Relaxed structures: Sc6SiGeC2

Biaxial strain was applied to Sc6SiGeC2 in the (001) plane. Positive strain is tensile. The atoms and the rest of the lattice relaxed, so that the only stress is the imposed one.

Sc6SiGeC2 (Fm-3m), relaxed in HSE03 (our DFT code):
{"group": "Fm-3m", "cell": {"a": 8.842}, "sites": [["C", "8c", 0.25, 0.25, 0.25], ["Ge", "4a", 0, 0, 0], ["Sc", "24d", 0, 0.25, 0.25], ["Si", "4b", 0, 0, 0.5]]}

Sc6SiGeC2 (Fm-3m), -1.6% biaxial strain in the (001) plane, relaxed in r2SCAN (our DFT code):
{"group": "I4/mmm", "cell": {"a": 6.158, "c": 8.892}, "sites": [["C", "4d", 0, 0.5, 0.25], ["Ge", "2a", 0, 0, 0], ["Sc", "4c", 0, 0.5, 0], ["Sc", "8f", 0.25, 0.25, 0.25], ["Si", "2b", 0, 0, 0.5]]}

Sc6SiGeC2 (Fm-3m), -1.6% biaxial strain in the (001) plane, relaxed in PBEsol (our DFT code):
{"group": "I4/mmm", "cell": {"a": 6.106, "c": 8.816}, "sites": [["C", "4d", 0, 0.5, 0.25], ["Ge", "2a", 0, 0, 0], ["Sc", "4c", 0, 0.5, 0], ["Sc", "8f", 0.25, 0.25, 0.25], ["Si", "2b", 0, 0, 0.5]]}

Sc6SiGeC2 (Fm-3m), -1.6% biaxial strain in the (001) plane, relaxed in HSE06 (our DFT code):
{"group": "I4/mmm", "cell": {"a": 6.148, "c": 8.877}, "sites": [["C", "4d", 0, 0.5, 0.25], ["Ge", "2a", 0, 0, 0], ["Sc", "4c", 0, 0.5, 0], ["Sc", "8f", 0.25, 0.25, 0.25], ["Si", "2b", 0, 0, 0.5]]}

Sc6SiGeC2 (Fm-3m), -0.8% biaxial strain in the (001) plane, relaxed in r2SCAN (our DFT code):
{"group": "I4/mmm", "cell": {"a": 6.209, "c": 8.871}, "sites": [["C", "4d", 0, 0.5, 0.25], ["Ge", "2a", 0, 0, 0], ["Sc", "4c", 0, 0.5, 0], ["Sc", "8f", 0.25, 0.25, 0.25], ["Si", "2b", 0, 0, 0.5]]}

Sc6SiGeC2 (Fm-3m), -0.8% biaxial strain in the (001) plane, relaxed in PBEsol (our DFT code):
{"group": "I4/mmm", "cell": {"a": 6.156, "c": 8.796}, "sites": [["C", "4d", 0, 0.5, 0.25], ["Ge", "2a", 0, 0, 0], ["Sc", "4c", 0, 0.5, 0], ["Sc", "8f", 0.25, 0.25, 0.25], ["Si", "2b", 0, 0, 0.5]]}

Sc6SiGeC2 (Fm-3m), -0.8% biaxial strain in the (001) plane, relaxed in HSE06 (our DFT code):
{"group": "I4/mmm", "cell": {"a": 6.198, "c": 8.857}, "sites": [["C", "4d", 0, 0.5, 0.25], ["Ge", "2a", 0, 0, 0], ["Sc", "4c", 0, 0.5, 0], ["Sc", "8f", 0.25, 0.25, 0.25], ["Si", "2b", 0, 0, 0.5]]}

Sc6SiGeC2 (Fm-3m), +0.8% biaxial strain in the (001) plane, relaxed in r2SCAN (our DFT code):
{"group": "I4/mmm", "cell": {"a": 6.309, "c": 8.831}, "sites": [["C", "4d", 0, 0.5, 0.25], ["Ge", "2a", 0, 0, 0], ["Sc", "4c", 0, 0.5, 0], ["Sc", "8f", 0.25, 0.25, 0.25], ["Si", "2b", 0, 0, 0.5]]}

Sc6SiGeC2 (Fm-3m), +0.8% biaxial strain in the (001) plane, relaxed in PBEsol (our DFT code):
{"group": "I4/mmm", "cell": {"a": 6.255, "c": 8.757}, "sites": [["C", "4d", 0, 0.5, 0.25], ["Ge", "2a", 0, 0, 0], ["Sc", "4c", 0, 0.5, 0], ["Sc", "8f", 0.25, 0.25, 0.25], ["Si", "2b", 0, 0, 0.5]]}

Sc6SiGeC2 (Fm-3m), +0.8% biaxial strain in the (001) plane, relaxed in HSE06 (our DFT code):
{"group": "I4/mmm", "cell": {"a": 6.298, "c": 8.817}, "sites": [["C", "4d", 0, 0.5, 0.25], ["Ge", "2a", 0, 0, 0], ["Sc", "4c", 0, 0.5, 0], ["Sc", "8f", 0.25, 0.25, 0.25], ["Si", "2b", 0, 0, 0.5]]}

Sc6SiGeC2 (Fm-3m), +1.6% biaxial strain in the (001) plane, relaxed in r2SCAN (our DFT code):
{"group": "I4/mmm", "cell": {"a": 6.359, "c": 8.812}, "sites": [["C", "4d", 0, 0.5, 0.25], ["Ge", "2a", 0, 0, 0], ["Sc", "4c", 0, 0.5, 0], ["Sc", "8f", 0.25, 0.25, 0.25], ["Si", "2b", 0, 0, 0.5]]}

Sc6SiGeC2 (Fm-3m), +1.6% biaxial strain in the (001) plane, relaxed in PBEsol (our DFT code):
{"group": "I4/mmm", "cell": {"a": 6.305, "c": 8.739}, "sites": [["C", "4d", 0, 0.5, 0.25], ["Ge", "2a", 0, 0, 0], ["Sc", "4c", 0, 0.5, 0], ["Sc", "8f", 0.25, 0.25, 0.25], ["Si", "2b", 0, 0, 0.5]]}

Sc6SiGeC2 (Fm-3m), +1.6% biaxial strain in the (001) plane, relaxed in HSE03 (our DFT code):
{"group": "I4/mmm", "cell": {"a": 6.353, "c": 8.804}, "sites": [["C", "4d", 0, 0.5, 0.25], ["Ge", "2a", 0, 0, 0], ["Sc", "4c", 0, 0.5, 0], ["Sc", "8f", 0.25, 0.25, 0.25], ["Si", "2b", 0, 0, 0.5]]}

Sc6SiGeC2 (Fm-3m), +1.6% biaxial strain in the (001) plane, relaxed in HSE06 (our DFT code):
{"group": "I4/mmm", "cell": {"a": 6.348, "c": 8.799}, "sites": [["C", "4d", 0, 0.5, 0.25], ["Ge", "2a", 0, 0, 0], ["Sc", "4c", 0, 0.5, 0], ["Sc", "8f", 0.25, 0.25, 0.25], ["Si", "2b", 0, 0, 0.5]]}

Sc6SiGeC2 (Fm-3m), +1.6% biaxial strain in the (001) plane, relaxed in LDA (CP2K):
{"group": "I4/mmm", "cell": {"a": 6.247, "c": 8.658}, "sites": [["C", "4d", 0, 0.5, 0.25], ["Ge", "2a", 0, 0, 0], ["Sc", "4c", 0, 0.5, 0], ["Sc", "8f", 0.25, 0.25, 0.25], ["Si", "2b", 0, 0, 0.5]]}

Sc6SiGeC2 (Fm-3m), +1.6% biaxial strain in the (001) plane, other dimensions held, relaxed in r2SCAN (our DFT code):
{"group": "I4/mmm", "cell": {"a": 6.359, "c": 8.851}, "sites": [["C", "4d", 0, 0.5, 0.25], ["Ge", "2a", 0, 0, 0], ["Sc", "4c", 0, 0.5, 0], ["Sc", "8f", 0.25, 0.25, 0.25], ["Si", "2b", 0, 0, 0.5]]}

Sc6SiGeC2 (Fm-3m), +1.6% biaxial strain in the (001) plane, other dimensions held, relaxed in PBEsol (our DFT code):
{"group": "I4/mmm", "cell": {"a": 6.305, "c": 8.776}, "sites": [["C", "4d", 0, 0.5, 0.25], ["Ge", "2a", 0, 0, 0], ["Sc", "4c", 0, 0.5, 0], ["Sc", "8f", 0.25, 0.25, 0.25], ["Si", "2b", 0, 0, 0.5]]}

Sc6SiGeC2 (Fm-3m), +1.6% biaxial strain in the (001) plane, other dimensions held, relaxed in HSE06 (our DFT code):
{"group": "I4/mmm", "cell": {"a": 6.348, "c": 8.837}, "sites": [["C", "4d", 0, 0.5, 0.25], ["Ge", "2a", 0, 0, 0], ["Sc", "4c", 0, 0.5, 0], ["Sc", "8f", 0.25, 0.25, 0.25], ["Si", "2b", 0, 0, 0.5]]}
